Relaxed crystal structures

InAlAs2 (I-42d), relaxed in r2SCAN+rVV10:
{"group": "I-42d", "cell": {"a": 5.871, "c": 11.689}, "sites": [["Al", "4a", 0, 0, 0], ["In", "4b", 0, 0, 0.5], ["As", "8d", 0.2239, 0.25, 0.125]]}

B2AsP (I-42d), relaxed in r2SCAN+rVV10:
{"group": "I-42d", "cell": {"a": 4.652, "c": 9.29}, "sites": [["P", "4a", 0, 0, 0], ["As", "4b", 0, 0, 0.5], ["B", "8d", 0.2316, 0.25, 0.125]]}

SnGeSi2 (I-42d), relaxed in r2SCAN+rVV10:
{"group": "I-42d", "cell": {"a": 5.771, "c": 11.477}, "sites": [["Sn", "4a", 0, 0, 0], ["Ge", "4b", 0, 0, 0.5], ["Si", "8d", 0.2767, 0.25, 0.125]]}

GeSi3 (I-42d), relaxed in r2SCAN+rVV10:
{"group": "I-42d", "cell": {"a": 5.483, "c": 10.964}, "sites": [["Si", "4a", 0, 0, 0], ["Ge", "4b", 0, 0, 0.5], ["Si", "8d", 0.2433, 0.25, 0.125]]}

CuBTe2 (I-42d), relaxed in r2SCAN+rVV10:
{"group": "I-42d", "cell": {"a": 5.651, "c": 10.704}, "sites": [["B", "4a", 0, 0, 0], ["Cu", "4b", 0, 0, 0.5], ["Te", "8d", 0.216, 0.25, 0.125]]}

CuGaTe2 (I-42d), relaxed in r2SCAN+rVV10:
{"group": "I-42d", "cell": {"a": 6, "c": 11.959}, "sites": [["Ga", "4a", 0, 0, 0], ["Cu", "4b", 0, 0, 0.5], ["Te", "8d", 0.2617, 0.25, 0.125]]}

HgBeTe2 (I-42d), relaxed in r2SCAN+rVV10:
{"group": "I-42d", "cell": {"a": 6.128, "c": 11.802}, "sites": [["Be", "4a", 0, 0, 0], ["Hg", "4b", 0, 0, 0.5], ["Te", "8d", 0.198, 0.25, 0.125]]}

GaBP2 (I-42d), relaxed in r2SCAN+rVV10:
{"group": "I-42d", "cell": {"a": 5.03, "c": 9.715}, "sites": [["B", "4a", 0, 0, 0], ["Ga", "4b", 0, 0, 0.5], ["P", "8d", 0.1945, 0.25, 0.125]]}

Ga5B3P8 (P-4), relaxed in r2SCAN+rVV10:
{"group": "P-4", "cell": {"a": 5.12, "c": 10.067}, "sites": [["Ga", "1a", 0, 0, 0], ["Ga", "1b", 0, 0, 0.5], ["Ga", "1c", 0.5, 0.5, 0], ["B", "1d", 0.5, 0.5, 0.5], ["B", "2g", 0, 0.5, 0.2633], ["Ga", "2g", 0, 0.5, 0.7418], ["P", "4h", 0.2143, 0.2773, 0.1418], ["P", "4h", 0.7004, 0.7526, 0.6191]]}

B2AsP (Pna21), relaxed in r2SCAN+rVV10:
{"group": "Pna2_1", "cell": {"a": 5.663, "b": 6.543, "c": 5.426}, "sites": [["P", "4a", 0.0804, 0.1254, 0], ["As", "4a", 0.0854, 0.6243, 1.0012], ["B", "4a", 0.0752, 0.1164, 0.365], ["B", "4a", 0.0921, 0.6338, 0.384]]}

B2AsP (P-4m2), relaxed in r2SCAN+rVV10:
{"group": "P-4m2", "cell": {"a": 3.289, "c": 9.312}, "sites": [["B", "1a", 0, 0, 0], ["B", "1d", 0, 0, 0.5], ["B", "2f", 0.5, 0.5, 0.239], ["P", "2g", 0, 0.5, 0.1204], ["As", "2g", 0, 0.5, 0.6296]]}
